Relaxed structures from a DFT study of SiHI2 adsorbed on Mo/Si-terminated tetragonal MoSi2(110)

They can include metastable forms and reference structures, such as a clean host or a free molecule. Learned potentials proposed many of the starting structures, and made any amorphous part.

A slab (HI2Mo28Si57), relaxed in rev-vdW-DF2 with the first 42 atoms held:
88
Lattice="12.0174 0 0 -6.0044 10.4182 0 0 0 22.5" pbc="T T F"
Si 10.746 0.245 6
Mo 8.155 0.744 6
Si 5.564 1.243 6
Si 3.021 1.733 6
Mo 0.43 2.232 6
Si 9.857 2.732 6
Si 7.314 3.222 6
Mo 4.723 3.721 6
Si 2.132 4.22 6
Si -0.411 4.71 6
Mo -3.002 5.209 6
Si 6.424 5.708 6
Si 3.881 6.198 6
Mo 1.29 6.697 6
Si -1.301 7.197 6
Si -3.844 7.686 6
Mo 5.583 8.186 6
Si 2.992 8.685 6
Si 0.449 9.175 6
Mo -2.142 9.674 6
Si -4.733 10.173 6
Mo 0 0 8.274
Si 9.426 0.499 8.274
Si 6.884 0.989 8.274
Mo 4.293 1.488 8.274
Si 1.702 1.988 8.274
Si -0.841 2.477 8.274
Mo 8.585 2.977 8.274
Si 5.994 3.476 8.274
Si 3.451 3.966 8.274
Mo 0.86 4.465 8.274
Si -1.731 4.964 8.274
Si 7.744 5.454 8.274
Mo 5.153 5.953 8.274
Si 2.562 6.452 8.274
Si 0.019 6.942 8.274
Mo -2.572 7.441 8.274
Si 6.854 7.941 8.274
Si 4.312 8.431 8.274
Mo 1.721 8.93 8.274
Si -0.871 9.429 8.274
Si -3.413 9.919 8.274
Mo 8.144 0.742 10.511
Mo 0.427 2.209 10.548
Mo 4.724 3.737 10.531
Mo -2.996 5.212 10.507
Mo 1.291 6.713 10.537
Si -3.825 7.686 10.544
Mo 5.588 8.186 10.508
Si 2.97 8.696 10.538
Mo -2.141 9.676 10.52
Si 10.739 0.242 10.559
Si 5.56 1.249 10.568
Si 3.017 1.737 10.583
Si 9.859 2.733 10.57
Si 7.311 3.228 10.563
Si 2.13 4.213 10.578
Si -0.407 4.706 10.572
Si 6.433 5.707 10.574
Si 3.877 6.194 10.573
Si -1.291 7.196 10.572
Si 0.436 9.184 10.578
Si -4.722 10.168 10.568
Mo 4.293 1.49 12.722
Mo 8.582 2.979 12.713
Mo 0.857 4.455 12.73
Mo -2.561 7.446 12.712
Si 6.916 7.949 12.745
Si 4.266 8.393 12.677
Si 9.414 0.558 12.781
Si 6.893 1.022 12.815
Si 5.967 3.465 12.844
Si -1.747 4.976 12.824
Si 7.796 5.45 12.808
Mo 5.18 5.994 12.769
Si 2.515 6.413 12.833
Mo 1.758 8.952 12.769
Si -0.892 9.433 12.84
Mo 5.952 10.334 12.795
Si 1.648 1.964 12.891
Si -0.818 2.471 12.873
Si 3.494 3.954 12.851
Si 0.061 6.946 12.863
Si -3.381 9.919 12.867
Si 5.331 9.515 15.04
I 5.534 6.777 15.518
I 2.576 9.276 15.522
H 5.594 9.834 16.492

A slab (HI2Mo28Si57), relaxed in rev-vdW-DF2 with the first 42 atoms held:
88
Lattice="12.0174 0 0 -6.0044 10.4182 0 0 0 22.5" pbc="T T F"
Si 10.746 0.245 6
Mo 8.155 0.744 6
Si 5.564 1.243 6
Si 3.021 1.733 6
Mo 0.43 2.232 6
Si 9.857 2.732 6
Si 7.314 3.222 6
Mo 4.723 3.721 6
Si 2.132 4.22 6
Si -0.411 4.71 6
Mo -3.002 5.209 6
Si 6.424 5.708 6
Si 3.881 6.198 6
Mo 1.29 6.697 6
Si -1.301 7.197 6
Si -3.844 7.686 6
Mo 5.583 8.186 6
Si 2.992 8.685 6
Si 0.449 9.175 6
Mo -2.142 9.674 6
Si -4.733 10.173 6
Mo 0 0 8.274
Si 9.426 0.499 8.274
Si 6.884 0.989 8.274
Mo 4.293 1.488 8.274
Si 1.702 1.988 8.274
Si -0.841 2.477 8.274
Mo 8.585 2.977 8.274
Si 5.994 3.476 8.274
Si 3.451 3.966 8.274
Mo 0.86 4.465 8.274
Si -1.731 4.964 8.274
Si 7.744 5.454 8.274
Mo 5.153 5.953 8.274
Si 2.562 6.452 8.274
Si 0.019 6.942 8.274
Mo -2.572 7.441 8.274
Si 6.854 7.941 8.274
Si 4.312 8.431 8.274
Mo 1.721 8.93 8.274
Si -0.871 9.429 8.274
Si -3.413 9.919 8.274
Mo 8.152 0.748 10.512
Mo 0.424 2.241 10.524
Mo 4.74 3.719 10.507
Si 2.127 4.221 10.548
Mo -3 5.206 10.527
Mo 1.28 6.694 10.523
Mo 5.581 8.171 10.527
Mo -2.141 9.683 10.526
Si 10.742 0.247 10.564
Si 5.572 1.241 10.571
Si 3.021 1.73 10.566
Si 9.861 2.731 10.581
Si 7.322 3.221 10.565
Si -0.423 4.713 10.568
Si 6.433 5.707 10.572
Si 3.882 6.199 10.567
Si -1.298 7.197 10.581
Si -3.843 7.683 10.573
Si 2.989 8.692 10.564
Si 0.442 9.178 10.572
Si -4.737 10.166 10.562
Mo 8.587 2.982 12.728
Si 3.477 3.959 12.693
Mo -2.573 7.433 12.726
Mo 1.717 8.947 12.716
Mo 6.007 10.41 12.712
Si 9.399 0.514 12.822
Si 6.897 1.003 12.832
Mo 4.255 1.511 12.769
Si 1.655 1.942 12.802
Si 5.999 3.474 12.808
Mo 0.952 4.449 12.787
Si 7.76 5.454 12.841
Mo 5.106 5.943 12.772
Si 2.531 6.514 12.797
Si 6.825 7.94 12.841
Si 4.325 8.465 12.812
Si -0.907 9.422 12.849
Si -3.41 9.872 12.814
Si -0.801 2.471 12.874
Si -1.727 4.96 12.854
Si 0.053 6.941 12.88
Si 1.935 4.25 15.059
I 3.455 1.965 15.526
I 4.199 5.81 15.523
H 1.501 4.34 16.503

A slab (HI2Mo28Si57), relaxed in rev-vdW-DF2 with the first 42 atoms held:
88
Lattice="12.0174 0 0 -6.0044 10.4182 0 0 0 22.5" pbc="T T F"
Si 10.746 0.245 6
Mo 8.155 0.744 6
Si 5.564 1.243 6
Si 3.021 1.733 6
Mo 0.43 2.232 6
Si 9.857 2.732 6
Si 7.314 3.222 6
Mo 4.723 3.721 6
Si 2.132 4.22 6
Si -0.411 4.71 6
Mo -3.002 5.209 6
Si 6.424 5.708 6
Si 3.881 6.198 6
Mo 1.29 6.697 6
Si -1.301 7.197 6
Si -3.844 7.686 6
Mo 5.583 8.186 6
Si 2.992 8.685 6
Si 0.449 9.175 6
Mo -2.142 9.674 6
Si -4.733 10.173 6
Mo 0 0 8.274
Si 9.426 0.499 8.274
Si 6.884 0.989 8.274
Mo 4.293 1.488 8.274
Si 1.702 1.988 8.274
Si -0.841 2.477 8.274
Mo 8.585 2.977 8.274
Si 5.994 3.476 8.274
Si 3.451 3.966 8.274
Mo 0.86 4.465 8.274
Si -1.731 4.964 8.274
Si 7.744 5.454 8.274
Mo 5.153 5.953 8.274
Si 2.562 6.452 8.274
Si 0.019 6.942 8.274
Mo -2.572 7.441 8.274
Si 6.854 7.941 8.274
Si 4.312 8.431 8.274
Mo 1.721 8.93 8.274
Si -0.871 9.429 8.274
Si -3.413 9.919 8.274
Mo 8.155 0.753 10.512
Mo 0.428 2.235 10.506
Mo 4.726 3.723 10.502
Mo -2.998 5.207 10.5
Mo 1.292 6.694 10.514
Mo 5.581 8.181 10.509
Si 0.472 9.171 10.53
Si -4.755 10.177 10.535
Si 10.727 0.252 10.553
Si 5.57 1.252 10.607
Si 3.027 1.738 10.611
Si 9.859 2.737 10.559
Si 7.311 3.229 10.558
Si 2.137 4.214 10.556
Si -0.412 4.715 10.556
Si 6.431 5.709 10.553
Si 3.878 6.188 10.565
Si -1.298 7.191 10.61
Si -3.842 7.681 10.617
Si 3.008 8.679 10.554
Mo -2.143 9.675 10.611
Mo 11.961 0.009 12.693
Mo 8.594 3.017 12.706
Mo 0.864 4.457 12.702
Mo 5.156 5.921 12.701
Mo 1.763 8.923 12.692
Si 9.38 0.513 12.835
Mo 4.282 1.491 12.837
Si 1.624 2.009 12.827
Si -0.827 2.478 12.809
Si 5.99 3.489 12.786
Si 3.464 3.978 12.839
Si -1.732 4.96 12.78
Si 7.755 5.439 12.834
Si 2.546 6.451 12.826
Mo -2.58 7.443 12.841
Si 6.768 7.944 12.84
Si 4.344 8.415 12.83
Si -0.683 9.401 12.788
Si -3.613 9.962 12.814
Si 6.956 0.995 12.862
Si 0.087 6.919 12.857
Si -2.131 9.667 14.488
I 3.922 2.671 15.455
I -3.225 6.435 15.463
H -2.082 9.664 15.979
